Relaxed point defects in PAsB2 (Pca21)

Each is one defect in a periodic cell, named by the atoms that it adds and removes. Nearby atoms may have rearranged, and its site needn't be the most stable one. Unless it was free, the lattice is the bulk crystal's, which may come from another functional.

One B vacancy (As32B63P32, charge -2, atomic moments summing to 0.6 μB), relaxed in r2SCAN:
127
Lattice="0 6.5695 -10.8091 0 6.5695 10.8091 11.3694 6.5695 0" pbc="T T T"
B 8.012 12.249 -8.826
B 10.873 14.02 -8.825
B 2.448 9.108 -8.723
B 5.24 10.612 -8.719
As 1.456 7.396 -8.111
P 4.309 9.027 -8.107
P 7.097 10.666 -8.107
As 9.953 12.312 -8.104
B 4.227 8.992 -6.159
B 7.069 10.729 -6.145
B 1.482 7.329 -6.046
B 10 12.376 -6.041
P 0.495 5.751 -5.418
P 3.348 7.391 -5.427
As 0.476 9.029 -5.413
As 6.15 9.025 -5.406
As 3.31 10.674 -5.408
As 8.994 10.677 -5.409
P 6.171 12.315 -5.418
P 9.019 13.958 -5.42
B 0.515 5.687 -3.428
B 6.202 5.68 -3.419
B 3.362 7.452 -3.435
B 9.051 7.454 -3.415
B 6.197 12.255 -3.432
B 9.042 14.022 -3.438
B 0.43 2.53 -3.328
B 3.267 4.042 -3.344
B 0.427 9.098 -3.325
B 6.113 9.1 -3.323
B 3.262 10.615 -3.337
B 8.954 10.613 -3.323
P 1.421 4.104 -2.703
As 4.261 5.741 -2.698
As 1.425 7.395 -2.698
As 7.106 7.395 -2.692
P 4.258 9.039 -2.704
P 9.95 9.038 -2.693
P 1.419 10.673 -2.699
P 7.1 10.674 -2.696
As 4.255 12.302 -2.708
As 9.944 12.316 -2.695
As 7.106 13.961 -2.696
P 9.944 15.602 -2.699
B 1.453 4.162 -0.74
B 4.299 8.975 -0.744
B 9.983 8.974 -0.734
B 1.452 10.739 -0.738
B 7.132 10.739 -0.734
B 4.224 12.388 -0.668
B 9.968 15.54 -0.736
B 4.219 5.802 -0.634
B 1.371 7.33 -0.633
B 7.059 7.329 -0.629
B 9.887 12.38 -0.628
B 7.026 13.896 -0.639
As 2.386 2.465 -0.003
As 5.205 4.09 -0.001
P 2.354 5.747 -0.009
P 8.034 5.742 -0.004
P 5.192 7.388 -0.008
P 10.887 7.389 -0.005
As 2.374 9.033 -0.007
As 8.056 9.034 -0.001
As 5.206 10.683 -0.001
As 10.898 10.681 0
P 2.368 12.319 -0.012
P 8.018 12.328 0.004
P 5.161 13.957 -0.014
P 10.873 13.959 -0.007
As 8.039 15.584 0.009
As 10.897 17.242 -0.001
B 2.327 5.689 1.979
B 5.161 7.455 1.981
B 2.383 12.264 1.974
B 7.987 12.268 1.995
B 10.843 14.023 1.982
B 2.417 9.097 2.079
B 8.104 9.093 2.085
B 5.25 10.594 2.089
B 10.94 10.619 2.084
B 8.06 15.639 2.096
B 10.944 17.176 2.082
P 1.426 4.102 2.699
As 4.269 5.746 2.7
As 1.416 7.397 2.704
As 7.104 7.392 2.705
P 4.271 9.033 2.698
P 9.959 9.034 2.702
P 1.445 10.686 2.695
P 7.106 10.665 2.703
As 9.928 12.319 2.71
As 4.383 12.367 2.672
As 6.999 13.94 2.746
P 9.927 15.598 2.707
B 1.39 4.167 4.659
B 4.23 8.974 4.657
B 9.922 8.972 4.662
B 1.396 10.739 4.655
B 7.073 10.733 4.665
B 4.324 12.373 4.748
B 9.914 15.54 4.668
B 4.306 5.807 4.764
B 1.467 7.33 4.766
B 7.153 7.327 4.767
B 9.993 12.38 4.774
B 7.173 13.893 4.789
P 0.488 5.747 5.394
P 3.331 7.391 5.39
As 0.472 9.036 5.393
As 6.154 9.029 5.397
As 3.319 10.686 5.385
As 8.997 10.673 5.4
P 6.178 12.316 5.407
P 9.019 13.96 5.411
B 0.516 5.687 7.383
B 3.359 7.451 7.375
B 6.112 9.094 7.48
B 8.955 10.61 7.486
As 1.424 7.397 8.113
P 4.254 9.044 8.094
P 7.102 10.667 8.116
As 9.95 12.312 8.119
B 4.3 8.956 10.037
B 7.133 10.726 10.077
B 1.382 7.332 10.177
B 9.9 12.377 10.182

One interstitial P atom (As32B64P33, charge +1), loosely relaxed in r2SCAN:
129
Lattice="0 6.5695 -10.8091 0 6.5695 10.8091 11.3694 6.5695 0" pbc="T T T"
B 8.002 12.257 -8.832
B 2.421 9.085 -8.731
B 5.264 10.616 -8.73
As 1.316 7.456 -8.065
P 4.289 9.033 -8.101
P 7.113 10.676 -8.101
As 9.934 12.312 -8.107
B 4.242 8.979 -6.142
B 7.074 10.74 -6.14
B 1.452 7.332 -6.024
B 9.994 12.376 -6.047
P 0.484 5.747 -5.409
P 3.326 7.401 -5.428
As 0.46 9.033 -5.41
As 6.164 9.034 -5.405
As 3.32 10.682 -5.393
As 8.997 10.679 -5.414
P 6.172 12.322 -5.399
P 9.021 13.958 -5.423
B 0.525 5.683 -3.426
B 6.202 5.692 -3.428
B 3.363 7.456 -3.433
B 9.046 7.458 -3.417
B 6.198 12.263 -3.401
B 9.059 14.016 -3.445
B 0.421 2.539 -3.33
B 3.282 4.047 -3.331
B 0.423 9.086 -3.343
B 6.12 9.106 -3.323
B 3.273 10.62 -3.295
B 8.962 10.622 -3.338
P 1.429 4.101 -2.704
As 4.267 5.748 -2.701
As 1.428 7.394 -2.701
As 7.107 7.402 -2.699
P 4.269 9.041 -2.701
P 9.94 9.05 -2.704
P 1.4 10.654 -2.731
P 7.117 10.678 -2.702
As 9.962 12.313 -2.7
As 7.138 13.972 -2.71
P 9.946 15.598 -2.713
As 4.256 12.328 -2.621
B 9.941 9.012 -0.751
B 1.351 10.611 -0.805
B 9.974 15.514 -0.761
B 1.476 4.151 -0.747
B 4.308 8.982 -0.743
B 7.196 10.731 -0.749
B 7.211 13.94 -0.662
B 4.221 5.813 -0.637
B 1.392 7.329 -0.634
B 7.055 7.342 -0.636
B 9.943 12.37 -0.636
B 4.517 12.397 -0.547
As 2.398 2.435 -0.004
As 5.226 4.119 -0.004
P 2.363 5.741 -0.01
P 8.021 5.756 -0.009
P 5.195 7.392 -0.007
P 10.78 7.454 -0.011
As 2.385 9.031 0.001
As 8.059 9.041 -0.003
As 5.321 10.629 0.007
As 10.924 10.671 -0.005
P 1.614 12.243 0.046
P 8.094 12.319 -0.012
P 5.43 14.041 -0.031
P 10.899 13.957 -0.008
As 8.105 15.628 -0.006
As 10.817 17.19 -0.006
P 3.381 13.017 0.86
B 1.797 12.265 1.888
B 2.339 5.686 1.978
B 5.174 7.447 1.981
B 10.782 7.49 1.98
B 8.054 12.255 1.977
B 10.868 14.025 1.982
B 5.331 14.09 1.976
B 2.429 9.101 2.078
B 8.109 9.095 2.077
B 5.349 10.545 2.071
B 10.958 10.607 2.08
B 8.134 15.689 2.077
B 10.909 17.151 2.085
P 1.439 4.103 2.71
As 4.27 5.743 2.716
As 1.435 7.394 2.714
As 7.109 7.397 2.711
P 4.28 9.028 2.712
P 9.93 9.057 2.711
P 1.377 10.62 2.736
P 7.166 10.662 2.712
As 4.538 12.293 2.697
As 9.98 12.309 2.712
As 7.212 13.988 2.727
P 9.952 15.598 2.717
B 1.396 4.164 4.672
B 4.239 8.97 4.672
B 9.91 8.979 4.663
B 1.381 10.73 4.68
B 7.088 10.735 4.666
B 9.916 15.541 4.672
B 4.314 5.811 4.783
B 1.476 7.331 4.781
B 7.156 7.33 4.774
B 4.299 12.385 4.764
B 10.003 12.378 4.775
B 7.176 13.907 4.78
P 0.493 5.748 5.397
P 3.338 7.388 5.417
As 0.465 9.029 5.406
As 6.164 9.035 5.4
As 3.311 10.673 5.389
As 9.003 10.679 5.41
P 6.188 12.323 5.386
P 9.028 13.958 5.411
B 0.508 5.686 7.381
B 3.357 7.458 7.419
B 6.128 9.098 7.48
B 8.96 10.614 7.487
As 1.398 7.406 8.097
P 4.279 9.042 8.11
P 7.108 10.676 8.104
As 9.942 12.316 8.117
B 1.227 7.409 10.131
B 4.348 8.973 10.063
B 7.144 10.741 10.064
B 9.874 12.387 10.178

One interstitial P atom (As32B64P33, charge +3), loosely relaxed in r2SCAN:
129
Lattice="0 6.5695 -10.8091 0 6.5695 10.8091 11.3694 6.5695 0" pbc="T T T"
B 5.283 10.668 -8.758
B 8.003 12.26 -8.844
B 2.406 9.146 -8.737
P 7.117 10.683 -8.103
As 9.925 12.3 -8.098
As 1.264 7.382 -8.009
P 4.318 9.153 -8.035
B 4.226 8.981 -6.102
B 7.068 10.739 -6.146
B 1.456 7.327 -5.976
B 9.981 12.378 -6.039
P 0.466 5.736 -5.402
P 3.325 7.392 -5.4
As 0.445 9.042 -5.4
As 6.16 9.037 -5.399
As 3.298 10.692 -5.401
As 8.989 10.674 -5.41
P 6.168 12.319 -5.416
P 9.005 13.958 -5.417
B 0.501 5.693 -3.424
B 6.197 5.686 -3.415
B 3.349 7.452 -3.415
B 9.035 7.452 -3.424
B 6.2 12.253 -3.432
B 9.04 14.022 -3.433
B 0.416 2.53 -3.327
B 3.262 4.047 -3.319
B 0.416 9.09 -3.324
B 6.109 9.096 -3.319
B 3.261 10.606 -3.321
B 8.951 10.614 -3.33
P 1.404 4.11 -2.719
As 4.258 5.744 -2.699
As 1.411 7.395 -2.698
As 7.102 7.395 -2.696
P 4.257 9.034 -2.704
P 9.936 9.038 -2.708
P 1.403 10.663 -2.719
P 7.101 10.672 -2.707
As 4.261 12.31 -2.717
As 9.935 12.315 -2.701
As 7.106 13.964 -2.717
P 9.935 15.604 -2.705
B 1.408 4.227 -0.768
B 9.968 8.978 -0.752
B 1.416 10.689 -0.768
B 7.14 10.731 -0.75
B 4.287 8.962 -0.749
B 4.222 12.347 -0.65
B 7.101 13.899 -0.658
B 9.973 15.536 -0.747
B 4.206 5.814 -0.641
B 1.362 7.336 -0.637
B 7.054 7.329 -0.639
B 9.892 12.382 -0.641
As 2.332 2.519 -0.103
P 2.319 12.264 -0.083
P 5.24 13.956 -0.079
As 5.219 4.125 -0.022
P 8.03 5.748 -0.017
P 2.346 5.764 -0.015
P 5.192 7.386 -0.017
P 10.849 7.387 -0.029
As 2.368 9.023 -0.013
As 8.05 9.029 -0.014
As 5.222 10.652 -0.026
As 10.875 10.683 -0.014
P 8.038 12.311 -0.018
P 10.871 13.958 -0.013
As 8.057 15.605 -0.012
As 10.88 17.238 -0.015
P 3.289 13.956 1.474
B 10.773 7.455 1.942
B 2.322 5.69 1.967
B 5.171 7.447 1.965
B 5.287 10.542 2.039
B 2.295 12.207 1.958
B 8.001 12.242 1.965
B 5.202 14.042 1.974
B 10.841 14.021 1.972
B 2.409 9.086 2.068
B 8.085 9.086 2.065
B 10.918 10.608 2.066
B 8.087 15.672 2.069
B 10.922 17.181 2.066
P 1.384 4.136 2.722
As 4.25 5.762 2.711
As 1.402 7.392 2.71
As 7.1 7.391 2.706
P 4.253 9.009 2.706
P 9.921 9.045 2.703
P 1.389 10.629 2.729
P 7.117 10.657 2.704
As 9.94 12.318 2.711
As 7.15 13.955 2.737
P 9.941 15.599 2.706
As 4.321 12.175 2.8
B 1.376 4.165 4.675
B 4.227 8.967 4.665
B 9.9 8.97 4.66
B 1.376 10.731 4.679
B 7.065 10.729 4.662
B 9.903 15.542 4.663
B 4.306 5.811 4.771
B 1.459 7.328 4.77
B 7.146 7.328 4.766
B 4.305 12.372 4.832
B 9.982 12.375 4.771
B 7.144 13.897 4.789
P 0.475 5.752 5.396
P 3.322 7.388 5.395
As 0.454 9.022 5.401
As 6.15 9.027 5.394
As 3.295 10.656 5.413
As 8.987 10.674 5.4
P 6.182 12.311 5.413
P 9.014 13.959 5.401
B 0.502 5.68 7.38
B 3.352 7.452 7.382
B 6.114 9.099 7.475
B 8.95 10.61 7.48
As 1.41 7.393 8.089
P 4.263 9.039 8.086
P 7.101 10.671 8.104
As 9.937 12.311 8.104
B 4.308 8.995 10.043
B 7.139 10.734 10.061
B 1.339 7.321 10.156
B 9.887 12.369 10.164

One interstitial P atom (As32B64P33, charge -1), loosely relaxed in r2SCAN:
129
Lattice="0 6.5695 -10.8091 0 6.5695 10.8091 11.3694 6.5695 0" pbc="T T T"
B 2.439 9.085 -8.764
B 5.261 10.578 -8.751
B 8.013 12.239 -8.834
B 10.858 14.011 -8.84
As 1.443 7.383 -8.144
P 4.302 9.01 -8.067
P 7.118 10.649 -8.118
As 9.952 12.304 -8.109
B 1.479 7.326 -6.071
B 4.235 8.974 -6.126
B 7.077 10.724 -6.149
B 9.991 12.378 -6.045
P 0.486 5.757 -5.435
P 3.338 7.384 -5.421
As 0.477 9.021 -5.432
As 6.172 9.022 -5.385
As 3.306 10.662 -5.424
As 9.001 10.673 -5.407
P 6.177 12.312 -5.414
P 9.011 13.957 -5.411
B 0.497 5.701 -3.451
B 3.235 4.08 -3.395
B 6.199 5.673 -3.407
B 3.362 7.448 -3.433
B 9.069 7.451 -3.377
B 0.427 9.088 -3.354
B 3.249 10.589 -3.368
B 6.191 12.253 -3.419
B 9.016 14.026 -3.416
B 0.422 2.54 -3.329
B 6.117 9.101 -3.306
B 8.951 10.616 -3.321
As 4.229 12.281 -2.777
P 1.393 4.13 -2.722
As 4.257 5.739 -2.699
As 1.423 7.394 -2.706
As 7.11 7.389 -2.683
P 4.259 9.036 -2.706
P 9.947 9.046 -2.683
P 1.405 10.658 -2.718
P 7.103 10.68 -2.688
As 9.936 12.322 -2.693
P 9.957 15.601 -2.705
As 7.078 13.965 -2.643
B 1.357 4.242 -0.767
B 1.393 10.709 -0.761
B 4.057 12.246 -0.784
B 10.071 15.561 -0.754
B 4.301 8.985 -0.742
B 9.963 8.987 -0.731
B 7.143 10.758 -0.727
B 4.216 5.785 -0.639
B 1.392 7.332 -0.636
B 7.046 7.322 -0.627
B 9.922 12.372 -0.624
B 7.306 13.89 -0.587
P 2.263 12.256 -0.055
P 4.144 13.97 -0.089
As 2.192 2.564 -0.043
As 5.178 4.01 -0.033
P 8.01 5.726 -0.009
P 2.352 5.752 -0.02
P 5.18 7.379 -0.021
P 10.836 7.38 -0.017
As 2.371 9.042 -0.015
As 8.039 9.033 -0.002
As 5.21 10.716 -0.018
As 10.873 10.7 -0.003
P 8.114 12.295 0.026
P 10.907 13.959 -0.011
As 8.215 15.625 -0.004
As 10.903 17.24 -0.005
P 5.947 14.472 0.548
B 2.361 12.249 1.932
B 2.336 5.677 1.968
B 5.172 7.442 1.968
B 8.07 12.233 2.017
B 10.875 14.018 1.98
B 2.424 9.096 2.07
B 8.105 9.086 2.081
B 5.275 10.61 2.066
B 10.963 10.6 2.077
B 8.159 15.655 2.104
B 10.966 17.179 2.076
B 5.383 13.998 2.272
P 1.444 4.089 2.696
As 4.277 5.721 2.691
As 1.438 7.388 2.699
As 7.11 7.382 2.702
P 4.28 9.034 2.687
P 9.958 9.026 2.698
P 1.445 10.68 2.688
P 7.125 10.662 2.709
As 4.312 12.313 2.705
As 9.993 12.297 2.727
P 9.995 15.607 2.725
As 7.269 13.933 2.898
B 1.392 4.158 4.648
B 4.229 8.977 4.649
B 1.389 10.746 4.64
B 9.919 8.965 4.658
B 7.079 10.724 4.672
B 9.94 15.54 4.686
B 4.312 5.797 4.756
B 1.468 7.325 4.757
B 7.151 7.324 4.767
B 4.326 12.375 4.765
B 10.015 12.371 4.791
B 7.239 13.886 4.902
P 0.501 5.737 5.395
P 3.326 7.382 5.361
As 0.488 9.04 5.398
As 6.151 9.021 5.406
As 3.303 10.698 5.365
As 9.004 10.668 5.403
P 6.193 12.308 5.421
P 9.074 13.957 5.47
B 3.33 7.448 7.333
B 0.51 5.678 7.377
B 6.082 9.095 7.498
B 8.952 10.602 7.486
P 4.185 9.076 8.001
As 1.401 7.396 8.097
P 7.099 10.655 8.118
As 9.947 12.299 8.128
B 3.988 9.092 9.871
B 7.139 10.69 10.074
B 1.306 7.325 10.152
B 9.874 12.357 10.184

One interstitial P atom (As32B64P33, charge -3), loosely relaxed in r2SCAN:
129
Lattice="0 6.5695 -10.8091 0 6.5695 10.8091 11.3694 6.5695 0" pbc="T T T"
B 8.019 12.243 -8.838
B 2.416 9.097 -8.743
B 5.256 10.673 -8.735
As 1.29 7.445 -8.127
P 4.293 9.131 -8.124
P 7.108 10.671 -8.127
As 9.949 12.308 -8.125
B 4.247 8.973 -6.178
B 7.08 10.736 -6.171
B 1.478 7.314 -6.065
B 10.001 12.379 -6.059
P 0.495 5.749 -5.426
P 3.36 7.374 -5.446
As 0.481 9.022 -5.438
As 6.16 9.036 -5.423
As 3.315 10.668 -5.43
As 8.997 10.682 -5.428
P 6.184 12.318 -5.446
P 9.026 13.96 -5.439
B 6.195 12.259 -3.483
B 9.053 14.03 -3.458
B 0.423 2.541 -3.359
B 0.525 5.684 -3.436
B 6.246 5.687 -3.384
B 3.37 7.461 -3.444
B 9.047 7.462 -3.434
B 0.43 9.097 -3.365
B 3.281 10.63 -3.363
B 3.262 4.016 -3.278
B 6.115 9.108 -3.336
B 8.95 10.619 -3.34
P 1.418 10.664 -2.755
P 1.416 4.097 -2.688
As 4.272 5.74 -2.703
As 1.43 7.399 -2.714
As 7.117 7.411 -2.682
P 9.947 9.049 -2.718
P 4.263 9.055 -2.711
P 7.093 10.692 -2.717
As 4.288 12.308 -2.683
As 9.952 12.319 -2.711
As 7.122 13.96 -2.735
P 9.957 15.605 -2.717
B 9.962 8.984 -0.757
B 1.387 10.712 -0.82
B 9.979 15.549 -0.755
B 1.459 4.146 -0.735
B 4.298 9.01 -0.741
B 7.11 10.765 -0.747
B 7.106 13.933 -0.687
B 4.222 5.824 -0.644
B 1.378 7.337 -0.646
B 7.06 7.35 -0.623
B 9.901 12.382 -0.641
P 2.158 12.303 -0.101
B 4.133 12.474 -0.077
P 5.299 14.071 -0.056
As 2.403 2.423 -0.008
As 5.219 4.123 -0.009
P 2.354 5.747 -0.023
P 8.039 5.753 -0.01
P 5.189 7.405 -0.014
P 10.858 7.41 -0.019
As 2.369 9.054 -0.029
As 8.047 9.064 -0.009
As 10.902 10.676 -0.012
P 8.034 12.333 -0.023
P 10.881 13.967 -0.024
As 8.078 15.601 -0.011
As 10.887 17.234 -0.016
As 5.205 10.712 0.07
P 3.787 13.075 1.697
B 1.881 12.345 1.77
B 5.272 14.288 1.87
B 2.322 5.7 1.961
B 5.175 7.402 1.967
B 10.77 7.49 1.963
B 7.997 12.255 1.968
B 10.847 14.032 1.965
B 2.44 9.119 2.056
B 8.113 9.104 2.076
B 5.395 10.417 2.111
B 10.928 10.617 2.066
B 8.095 15.645 2.073
B 10.945 17.161 2.071
P 1.417 4.112 2.679
As 4.26 5.751 2.694
As 1.421 7.419 2.684
As 7.115 7.388 2.685
P 4.302 8.948 2.693
P 9.925 9.047 2.688
P 7.158 10.647 2.718
P 1.442 10.712 2.676
As 9.938 12.325 2.691
As 7.076 13.955 2.701
P 9.934 15.613 2.686
As 4.151 11.61 3.146
B 1.39 4.17 4.636
B 9.925 8.972 4.644
B 1.403 10.75 4.649
B 9.918 15.547 4.644
B 7.164 7.33 4.744
B 4.235 8.948 4.67
B 7.105 10.733 4.68
B 4.312 5.803 4.751
B 1.475 7.342 4.75
B 9.997 12.384 4.757
B 7.161 13.899 4.77
B 4.398 12.338 4.976
P 0.492 5.757 5.371
P 3.338 7.378 5.394
As 6.163 9.029 5.394
As 0.469 9.053 5.37
As 9.017 10.671 5.406
P 9.022 13.969 5.385
As 3.302 10.647 5.49
P 6.233 12.316 5.463
B 0.517 5.695 7.355
B 3.369 7.436 7.366
B 6.12 9.104 7.477
B 8.97 10.615 7.485
As 1.42 7.416 8.067
P 4.262 9.029 8.1
P 7.124 10.667 8.126
As 9.956 12.322 8.106
B 4.326 8.995 10.03
B 1.326 7.355 10.106
B 7.15 10.736 10.078
B 9.897 12.386 10.172

One interstitial P atom (As32B64P33, charge +2, atomic moments summing to 0.6 μB), loosely relaxed in r2SCAN:
129
Lattice="0 6.5695 -10.8091 0 6.5695 10.8091 11.3694 6.5695 0" pbc="T T T"
B 8.004 12.259 -8.842
B 2.421 9.173 -8.732
B 5.296 10.682 -8.744
P 4.34 9.161 -8.053
P 7.122 10.691 -8.105
As 9.918 12.298 -8.104
As 1.205 7.437 -7.997
B 4.238 8.993 -6.122
B 7.071 10.74 -6.148
B 1.447 7.323 -5.983
B 9.981 12.376 -6.042
P 0.466 5.737 -5.398
P 3.328 7.398 -5.424
As 0.442 9.042 -5.405
As 6.162 9.037 -5.4
As 3.301 10.69 -5.406
As 8.989 10.674 -5.41
P 6.166 12.319 -5.418
P 9.004 13.958 -5.421
B 0.501 5.685 -3.422
B 6.2 5.685 -3.414
B 3.35 7.453 -3.431
B 9.038 7.452 -3.426
B 6.197 12.254 -3.433
B 9.037 14.019 -3.437
B 0.418 2.528 -3.326
B 3.263 4.042 -3.317
B 0.411 9.086 -3.335
B 6.11 9.096 -3.322
B 3.26 10.607 -3.33
B 8.95 10.612 -3.331
P 1.407 4.105 -2.71
As 4.257 5.744 -2.702
As 1.412 7.393 -2.704
As 7.103 7.395 -2.697
P 4.256 9.034 -2.71
P 9.937 9.037 -2.707
P 1.399 10.654 -2.736
P 7.1 10.672 -2.708
As 4.259 12.308 -2.71
As 9.935 12.313 -2.701
As 7.105 13.963 -2.715
P 9.934 15.601 -2.708
B 1.424 4.195 -0.759
B 4.287 8.962 -0.752
B 9.967 8.975 -0.752
B 1.414 10.686 -0.798
B 7.138 10.732 -0.751
B 7.08 13.897 -0.658
B 9.969 15.535 -0.749
B 4.208 5.81 -0.641
B 1.365 7.329 -0.641
B 7.053 7.329 -0.639
B 4.211 12.353 -0.642
B 9.893 12.378 -0.641
As 2.347 2.493 -0.062
P 2.302 12.246 -0.102
As 5.219 4.119 -0.013
P 8.029 5.746 -0.017
P 2.346 5.754 -0.019
P 5.19 7.386 -0.019
P 10.848 7.384 -0.03
As 2.364 9.024 -0.022
As 8.049 9.031 -0.015
As 5.217 10.656 -0.029
As 10.882 10.678 -0.016
P 8.036 12.314 -0.02
P 5.226 13.953 -0.049
P 10.872 13.957 -0.017
As 8.052 15.602 -0.015
As 10.883 17.236 -0.023
P 3.221 13.858 1.718
B 10.74 7.448 1.94
B 2.245 12.168 1.878
B 2.323 5.7 1.966
B 5.166 7.451 1.966
B 5.288 10.538 2.038
B 8.011 12.246 1.965
B 10.846 14.023 1.969
B 5.244 14.072 1.964
B 2.41 9.094 2.063
B 8.081 9.092 2.064
B 10.919 10.61 2.065
B 8.102 15.682 2.067
B 10.928 17.183 2.062
P 1.387 4.143 2.715
As 4.252 5.768 2.708
As 1.409 7.4 2.706
As 7.097 7.393 2.703
P 4.254 9.014 2.702
P 9.912 9.049 2.699
P 1.394 10.64 2.729
P 7.119 10.663 2.702
As 9.942 12.316 2.705
As 7.168 13.965 2.727
P 9.947 15.606 2.7
As 4.404 12.201 2.812
B 1.375 4.17 4.669
B 4.226 8.969 4.663
B 9.897 8.971 4.655
B 1.379 10.736 4.68
B 7.067 10.73 4.662
B 9.908 15.544 4.66
B 4.303 5.814 4.769
B 1.461 7.331 4.768
B 7.143 7.329 4.764
B 4.313 12.37 4.832
B 9.984 12.377 4.766
B 7.152 13.901 4.782
P 0.475 5.754 5.393
P 3.322 7.39 5.398
As 0.457 9.026 5.401
As 6.148 9.029 5.395
As 3.299 10.66 5.415
As 8.988 10.675 5.398
P 6.189 12.314 5.416
P 9.015 13.961 5.399
B 0.502 5.681 7.375
B 3.35 7.451 7.387
B 6.11 9.096 7.478
B 8.948 10.609 7.478
As 1.407 7.393 8.099
P 4.26 9.035 8.103
P 7.1 10.668 8.105
As 9.937 12.309 8.102
B 4.301 8.981 10.065
B 7.136 10.734 10.061
B 1.344 7.319 10.164
B 9.885 12.368 10.162

One interstitial P atom (As32B64P33, charge -2, atomic moments summing to 0.4 μB), loosely relaxed in r2SCAN:
129
Lattice="0 6.5695 -10.8091 0 6.5695 10.8091 11.3694 6.5695 0" pbc="T T T"
B 8.022 12.248 -8.838
B 2.405 9.119 -8.741
B 5.251 10.678 -8.737
As 1.301 7.46 -8.119
P 4.282 9.141 -8.119
P 7.105 10.673 -8.125
As 9.952 12.312 -8.122
B 4.243 8.976 -6.174
B 7.077 10.736 -6.169
B 1.473 7.32 -6.062
B 10.001 12.378 -6.058
P 0.493 5.748 -5.424
P 3.356 7.374 -5.448
As 0.477 9.026 -5.435
As 6.157 9.035 -5.422
As 3.311 10.669 -5.427
As 8.996 10.681 -5.427
P 6.181 12.318 -5.443
P 9.025 13.96 -5.439
B 6.195 12.258 -3.476
B 9.053 14.028 -3.458
B 0.421 2.538 -3.352
B 0.523 5.686 -3.434
B 6.238 5.686 -3.387
B 3.367 7.459 -3.445
B 9.043 7.461 -3.433
B 0.428 9.097 -3.362
B 3.277 10.627 -3.358
B 3.259 4.015 -3.276
B 6.113 9.107 -3.336
B 8.95 10.619 -3.34
P 1.416 10.664 -2.753
P 1.413 4.099 -2.689
As 4.268 5.74 -2.703
As 1.427 7.4 -2.715
As 7.111 7.411 -2.686
P 9.944 9.048 -2.717
P 4.261 9.052 -2.712
P 7.094 10.689 -2.716
As 4.285 12.305 -2.676
As 9.951 12.319 -2.711
As 7.123 13.96 -2.74
P 9.955 15.604 -2.717
B 9.963 8.988 -0.757
B 1.39 10.712 -0.817
B 9.979 15.549 -0.756
B 1.452 4.156 -0.736
B 4.299 9.005 -0.744
B 7.117 10.759 -0.75
B 7.114 13.934 -0.695
B 4.218 5.828 -0.648
B 1.377 7.34 -0.649
B 7.059 7.349 -0.628
B 9.901 12.385 -0.644
P 2.176 12.302 -0.103
B 4.159 12.459 -0.11
P 5.305 14.085 -0.073
As 2.393 2.441 -0.013
As 5.215 4.133 -0.014
P 2.352 5.754 -0.023
P 8.039 5.757 -0.013
P 5.189 7.403 -0.015
P 10.857 7.416 -0.022
As 2.37 9.053 -0.029
As 8.049 9.06 -0.011
As 10.898 10.681 -0.012
P 8.035 12.332 -0.025
P 10.881 13.968 -0.023
As 8.077 15.607 -0.014
As 10.884 17.237 -0.018
As 5.219 10.692 0.065
P 3.85 13.043 1.69
B 1.947 12.366 1.802
B 5.256 14.296 1.871
B 2.32 5.706 1.962
B 5.176 7.392 1.965
B 10.781 7.495 1.964
B 7.994 12.256 1.966
B 10.847 14.033 1.965
B 2.44 9.117 2.056
B 8.118 9.098 2.074
B 5.406 10.392 2.105
B 10.924 10.624 2.066
B 8.092 15.648 2.072
B 10.944 17.165 2.072
P 1.41 4.124 2.681
As 4.256 5.751 2.695
As 1.419 7.422 2.686
As 7.116 7.387 2.687
P 4.303 8.932 2.692
P 9.929 9.05 2.688
P 7.165 10.641 2.718
P 1.445 10.711 2.684
As 9.934 12.328 2.694
As 7.075 13.955 2.705
P 9.936 15.613 2.688
As 4.156 11.57 3.141
B 1.387 4.172 4.639
B 9.923 8.973 4.644
B 9.916 15.546 4.646
B 7.162 7.328 4.746
B 4.236 8.942 4.671
B 1.399 10.746 4.655
B 7.102 10.73 4.678
B 4.31 5.801 4.752
B 1.474 7.34 4.752
B 9.994 12.383 4.758
B 7.156 13.899 4.772
B 4.387 12.335 4.96
P 0.489 5.758 5.373
P 3.336 7.375 5.399
As 0.468 9.048 5.376
As 6.163 9.026 5.393
As 9.015 10.671 5.404
P 9.019 13.968 5.386
As 3.297 10.639 5.494
P 6.229 12.314 5.456
B 0.515 5.693 7.357
B 3.368 7.433 7.374
B 6.12 9.101 7.475
B 8.968 10.614 7.484
As 1.417 7.412 8.072
P 4.262 9.031 8.099
P 7.12 10.667 8.122
As 9.953 12.321 8.104
B 4.321 9.004 10.028
B 1.329 7.356 10.115
B 7.147 10.739 10.074
B 9.897 12.388 10.169
